Relaxed structures from a DFT study of HCl adsorbed on Ni/Si-terminated NiSi(010) (axes b < a < c)

They can include metastable forms and reference structures, such as a clean host or a free molecule. Learned potentials proposed many of the starting structures, and made any amorphous part.

A slab (ClHNi40Si40), relaxed in rev-vdW-DF2 with the first 32 atoms held:
82
Lattice="11.2008 0 0 -5.6004 10.3126 0 0 0 22.5" pbc="T T F"
Ni 1.742 0.04 6
Ni 7.342 0.04 6
Si -0.473 0.931 6
Si 5.128 0.931 6
Ni 1.058 2.618 6
Ni 6.659 2.618 6
Si 3.273 3.509 6
Si 8.873 3.509 6
Ni 1.742 5.196 6
Ni 7.343 5.196 6
Si -0.473 6.087 6
Si 5.128 6.087 6
Ni 1.058 7.774 6
Ni 6.659 7.774 6
Si -2.328 8.666 6
Si 3.273 8.666 6
Si 2.328 1.647 7.682
Si 7.928 1.647 7.682
Ni -1.058 2.538 7.682
Ni 4.542 2.538 7.682
Si 0.473 4.225 7.682
Si 6.073 4.225 7.682
Ni -1.742 5.117 7.682
Ni 3.858 5.117 7.682
Si -3.273 6.803 7.682
Si 2.328 6.803 7.682
Ni -1.058 7.695 7.682
Ni 4.542 7.695 7.682
Si 0.473 9.382 7.682
Si 6.073 9.382 7.682
Ni -1.742 10.273 7.682
Ni 3.858 10.273 7.682
Si -0.46 0.938 9.346
Si 8.859 3.515 9.347
Si -0.457 6.098 9.344
Si -2.338 8.671 9.347
Ni 1.745 0.049 9.355
Ni 7.346 0.053 9.362
Si 5.138 0.948 9.35
Ni 1.061 2.631 9.353
Ni 6.656 2.632 9.355
Si 3.276 3.516 9.361
Ni 1.751 5.204 9.359
Ni 7.341 5.204 9.365
Si 5.136 6.09 9.354
Ni 1.06 7.788 9.356
Ni 6.654 7.787 9.353
Si 3.265 8.674 9.351
Si 2.324 1.64 11.042
Ni -1.076 2.545 11.008
Si 0.46 4.222 11.033
Ni -1.726 5.133 11.008
Ni 3.883 5.123 11.044
Si -3.265 6.81 11.036
Si 2.339 6.798 11.044
Ni -1.077 7.703 11.022
Ni 4.529 7.703 11.025
Si 0.466 9.37 11.034
Si 6.064 9.379 11.039
Ni -1.727 10.283 11.009
Ni 3.872 10.287 11.022
Si 7.928 1.658 11.058
Ni 4.524 2.541 11.056
Si 6.077 4.196 11.06
Ni 1.733 0.073 12.584
Ni 7.343 0.065 12.576
Si 5.215 0.897 12.646
Ni 6.69 2.649 12.648
Ni 1.038 2.652 12.58
Ni 1.724 5.232 12.579
Ni 7.355 5.232 12.576
Ni 1.059 7.807 12.581
Ni 6.674 7.821 12.584
Si -0.406 0.91 12.666
Si 3.159 3.491 12.66
Si 8.835 3.503 12.668
Si -0.406 6.073 12.661
Si 5.224 6.092 12.652
Si 3.195 8.642 12.668
Si -2.396 8.658 12.67
H 6.13 4.472 14.601
Cl 5.949 3.437 15.408

A slab (ClHNi40Si40), relaxed in rev-vdW-DF2 with the first 32 atoms held:
82
Lattice="11.2008 0 0 -5.6004 10.3126 0 0 0 22.5" pbc="T T F"
Ni 1.742 0.04 6
Ni 7.342 0.04 6
Si -0.473 0.931 6
Si 5.128 0.931 6
Ni 1.058 2.618 6
Ni 6.659 2.618 6
Si 3.273 3.509 6
Si 8.873 3.509 6
Ni 1.742 5.196 6
Ni 7.343 5.196 6
Si -0.473 6.087 6
Si 5.128 6.087 6
Ni 1.058 7.774 6
Ni 6.659 7.774 6
Si -2.328 8.666 6
Si 3.273 8.666 6
Si 2.328 1.647 7.682
Si 7.928 1.647 7.682
Ni -1.058 2.538 7.682
Ni 4.542 2.538 7.682
Si 0.473 4.225 7.682
Si 6.073 4.225 7.682
Ni -1.742 5.117 7.682
Ni 3.858 5.117 7.682
Si -3.273 6.803 7.682
Si 2.328 6.803 7.682
Ni -1.058 7.695 7.682
Ni 4.542 7.695 7.682
Si 0.473 9.382 7.682
Si 6.073 9.382 7.682
Ni -1.742 10.273 7.682
Ni 3.858 10.273 7.682
Si -0.46 0.938 9.346
Si 8.857 3.515 9.346
Si -0.454 6.098 9.341
Si -2.338 8.671 9.346
Ni 1.744 0.049 9.355
Ni 7.345 0.054 9.364
Si 5.138 0.95 9.35
Ni 1.062 2.631 9.352
Ni 6.656 2.633 9.354
Si 3.277 3.515 9.362
Ni 1.753 5.203 9.358
Ni 7.341 5.203 9.366
Si 5.136 6.089 9.354
Ni 1.06 7.788 9.356
Ni 6.653 7.787 9.352
Si 3.265 8.673 9.351
Si 2.323 1.641 11.042
Ni -1.075 2.546 11.004
Si 0.46 4.222 11.031
Ni -1.726 5.134 11.002
Ni 3.885 5.121 11.045
Si -3.265 6.812 11.033
Si 2.34 6.796 11.044
Ni -1.077 7.702 11.022
Ni 4.529 7.701 11.026
Si 0.466 9.369 11.033
Si 6.062 9.378 11.039
Ni -1.728 10.284 11.007
Ni 3.871 10.288 11.022
Si 7.925 1.661 11.064
Ni 4.525 2.541 11.059
Si 6.08 4.192 11.066
Ni 1.733 0.073 12.582
Ni 7.344 0.062 12.575
Si 5.218 0.894 12.642
Ni 1.035 2.653 12.58
Ni 1.721 5.231 12.579
Ni 7.361 5.236 12.574
Ni 1.058 7.805 12.58
Ni 6.675 7.82 12.585
Si -0.407 0.91 12.665
Ni 6.695 2.649 12.665
Si 3.156 3.49 12.66
Si 8.844 3.507 12.666
Si -0.408 6.071 12.659
Si 5.225 6.092 12.656
Si 3.195 8.639 12.668
Si -2.394 8.659 12.669
H 6.085 4.518 14.637
Cl 5.992 3.401 15.339

A slab (ClHNi40Si40), relaxed in rev-vdW-DF2 with the first 32 atoms held:
82
Lattice="11.2008 0 0 -5.6004 10.3126 0 0 0 22.5" pbc="T T F"
Ni 1.742 0.04 6
Ni 7.342 0.04 6
Si -0.473 0.931 6
Si 5.128 0.931 6
Ni 1.058 2.618 6
Ni 6.659 2.618 6
Si 3.273 3.509 6
Si 8.873 3.509 6
Ni 1.742 5.196 6
Ni 7.343 5.196 6
Si -0.473 6.087 6
Si 5.128 6.087 6
Ni 1.058 7.774 6
Ni 6.659 7.774 6
Si -2.328 8.666 6
Si 3.273 8.666 6
Si 2.328 1.647 7.682
Si 7.928 1.647 7.682
Ni -1.058 2.538 7.682
Ni 4.542 2.538 7.682
Si 0.473 4.225 7.682
Si 6.073 4.225 7.682
Ni -1.742 5.117 7.682
Ni 3.858 5.117 7.682
Si -3.273 6.803 7.682
Si 2.328 6.803 7.682
Ni -1.058 7.695 7.682
Ni 4.542 7.695 7.682
Si 0.473 9.382 7.682
Si 6.073 9.382 7.682
Ni -1.742 10.273 7.682
Ni 3.858 10.273 7.682
Si 5.144 0.937 9.341
Si 3.265 3.527 9.347
Si 8.865 3.514 9.347
Ni 7.344 5.206 9.349
Si -0.45 6.09 9.344
Si -2.346 8.675 9.34
Ni 7.353 0.047 9.354
Ni 1.742 0.051 9.358
Si -0.462 0.942 9.351
Ni 1.06 2.638 9.365
Ni 6.662 2.631 9.353
Ni 1.749 5.208 9.352
Si 5.127 6.094 9.36
Ni 1.065 7.784 9.369
Ni 6.65 7.785 9.358
Si 3.27 8.664 9.359
Si 2.338 1.642 11.036
Si 7.94 1.649 11.041
Ni 4.532 2.547 10.996
Ni -1.067 2.554 11.024
Si 6.08 4.22 11.039
Ni -1.721 5.125 11.003
Si -3.261 6.795 11.032
Ni -1.077 7.706 10.994
Si 0.455 9.392 11.026
Si 6.06 9.369 11.044
Ni -1.725 10.285 11.015
Ni 3.873 10.284 11.027
Si 0.484 4.241 11.068
Ni 3.878 5.119 11.056
Si 2.316 6.76 11.073
Ni 4.515 7.693 11.051
Ni 1.747 0.067 12.574
Ni 7.32 0.086 12.576
Ni 1.065 2.644 12.581
Ni 6.665 2.656 12.583
Ni 7.365 5.226 12.583
Ni 1.025 7.82 12.559
Ni 6.679 7.806 12.579
Si 3.157 8.662 12.647
Si -0.387 0.912 12.655
Si 5.188 0.932 12.663
Si 3.199 3.464 12.654
Si 8.806 3.485 12.672
Ni 1.706 5.225 12.684
Si -0.447 6.09 12.661
Si 5.241 6.064 12.662
Si -2.392 8.643 12.658
Cl 2.293 5.807 15.323
H 2.839 4.688 15.694

A slab (ClHNi40Si40), relaxed in rev-vdW-DF2 with the first 32 atoms held:
82
Lattice="11.2008 0 0 -5.6004 10.3126 0 0 0 22.5" pbc="T T F"
Ni 1.742 0.04 6
Ni 7.342 0.04 6
Si -0.473 0.931 6
Si 5.128 0.931 6
Ni 1.058 2.618 6
Ni 6.659 2.618 6
Si 3.273 3.509 6
Si 8.873 3.509 6
Ni 1.742 5.196 6
Ni 7.343 5.196 6
Si -0.473 6.087 6
Si 5.128 6.087 6
Ni 1.058 7.774 6
Ni 6.659 7.774 6
Si -2.328 8.666 6
Si 3.273 8.666 6
Si 2.328 1.647 7.682
Si 7.928 1.647 7.682
Ni -1.058 2.538 7.682
Ni 4.542 2.538 7.682
Si 0.473 4.225 7.682
Si 6.073 4.225 7.682
Ni -1.742 5.117 7.682
Ni 3.858 5.117 7.682
Si -3.273 6.803 7.682
Si 2.328 6.803 7.682
Ni -1.058 7.695 7.682
Ni 4.542 7.695 7.682
Si 0.473 9.382 7.682
Si 6.073 9.382 7.682
Ni -1.742 10.273 7.682
Ni 3.858 10.273 7.682
Si 5.143 0.937 9.344
Si 8.864 3.515 9.346
Si -0.452 6.093 9.344
Si -2.342 8.675 9.342
Ni 1.743 0.05 9.356
Ni 7.352 0.048 9.352
Si -0.462 0.94 9.351
Ni 1.06 2.637 9.365
Ni 6.66 2.631 9.354
Si 3.266 3.527 9.351
Ni 1.749 5.207 9.354
Ni 7.343 5.206 9.351
Si 5.127 6.095 9.361
Ni 1.065 7.785 9.366
Ni 6.652 7.785 9.359
Si 3.27 8.666 9.357
Si 2.335 1.636 11.036
Si 7.938 1.647 11.041
Ni 4.53 2.547 11.005
Ni -1.07 2.551 11.022
Si 6.08 4.217 11.039
Ni -1.723 5.126 11.002
Si -3.259 6.8 11.032
Ni -1.073 7.708 11.001
Ni 4.517 7.696 11.049
Si 0.463 9.39 11.031
Si 6.061 9.373 11.042
Ni -1.722 10.284 11.02
Ni 3.872 10.283 11.026
Si 0.476 4.239 11.061
Ni 3.878 5.122 11.06
Si 2.32 6.769 11.069
Ni 1.742 0.067 12.578
Ni 7.323 0.086 12.582
Ni 1.057 2.643 12.576
Ni 6.667 2.656 12.584
Si 3.184 3.47 12.647
Ni 7.367 5.227 12.579
Ni 1.037 7.816 12.574
Ni 6.68 7.811 12.579
Si -0.395 0.91 12.661
Si 5.192 0.931 12.664
Si 8.808 3.485 12.672
Ni 1.703 5.223 12.665
Si -0.445 6.087 12.662
Si 5.247 6.069 12.655
Si -2.392 8.646 12.662
Si 3.171 8.669 12.657
H 2.323 7.098 14.61
Cl 2.424 5.994 15.335

A slab (ClHNi40Si40), relaxed in rev-vdW-DF2 with the first 32 atoms held:
82
Lattice="11.2008 0 0 -5.6004 10.3126 0 0 0 22.5" pbc="T T F"
Ni 1.742 0.04 6
Ni 7.342 0.04 6
Si -0.473 0.931 6
Si 5.128 0.931 6
Ni 1.058 2.618 6
Ni 6.659 2.618 6
Si 3.273 3.509 6
Si 8.873 3.509 6
Ni 1.742 5.196 6
Ni 7.343 5.196 6
Si -0.473 6.087 6
Si 5.128 6.087 6
Ni 1.058 7.774 6
Ni 6.659 7.774 6
Si -2.328 8.666 6
Si 3.273 8.666 6
Si 2.328 1.647 7.682
Si 7.928 1.647 7.682
Ni -1.058 2.538 7.682
Ni 4.542 2.538 7.682
Si 0.473 4.225 7.682
Si 6.073 4.225 7.682
Ni -1.742 5.117 7.682
Ni 3.858 5.117 7.682
Si -3.273 6.803 7.682
Si 2.328 6.803 7.682
Ni -1.058 7.695 7.682
Ni 4.542 7.695 7.682
Si 0.473 9.382 7.682
Si 6.073 9.382 7.682
Ni -1.742 10.273 7.682
Ni 3.858 10.273 7.682
Si 5.146 0.942 9.342
Si 3.262 3.514 9.346
Si -0.46 6.094 9.346
Si -2.344 8.671 9.346
Ni 1.74 0.047 9.365
Ni 7.353 0.047 9.358
Si -0.464 0.932 9.354
Ni 1.053 2.631 9.352
Ni 6.66 2.632 9.355
Si 8.865 3.517 9.351
Ni 1.745 5.205 9.355
Ni 7.345 5.211 9.364
Si 5.138 6.106 9.35
Ni 1.062 7.787 9.352
Ni 6.656 7.789 9.355
Si 3.277 8.671 9.361
Si 7.94 1.64 11.044
Si 2.335 1.654 11.034
Ni -1.071 2.544 11.025
Ni 4.523 2.546 11.022
Si 0.461 4.222 11.039
Si 6.067 4.212 11.033
Ni -1.73 5.131 11.021
Ni 3.872 5.127 11.007
Si 2.323 6.797 11.042
Ni -1.075 7.702 11.004
Si 0.46 9.379 11.031
Ni -1.726 10.29 11.002
Ni 3.885 10.278 11.044
Si -3.275 6.818 11.064
Ni 4.525 7.698 11.059
Si 6.08 9.35 11.065
Ni 1.759 0.079 12.575
Ni 7.322 0.075 12.579
Ni 6.658 2.648 12.58
Ni 1.074 2.664 12.584
Ni 1.733 5.23 12.582
Ni 7.345 5.218 12.574
Si 5.219 6.051 12.641
Ni 1.035 7.809 12.58
Si -0.377 0.936 12.656
Si 5.192 0.914 12.66
Si 3.205 3.503 12.668
Si 8.796 3.482 12.668
Si -0.408 6.067 12.665
Ni 6.695 7.807 12.664
Si 3.156 8.646 12.659
Si -2.357 8.664 12.667
H -5.126 9.673 14.613
Cl 5.973 8.565 15.333
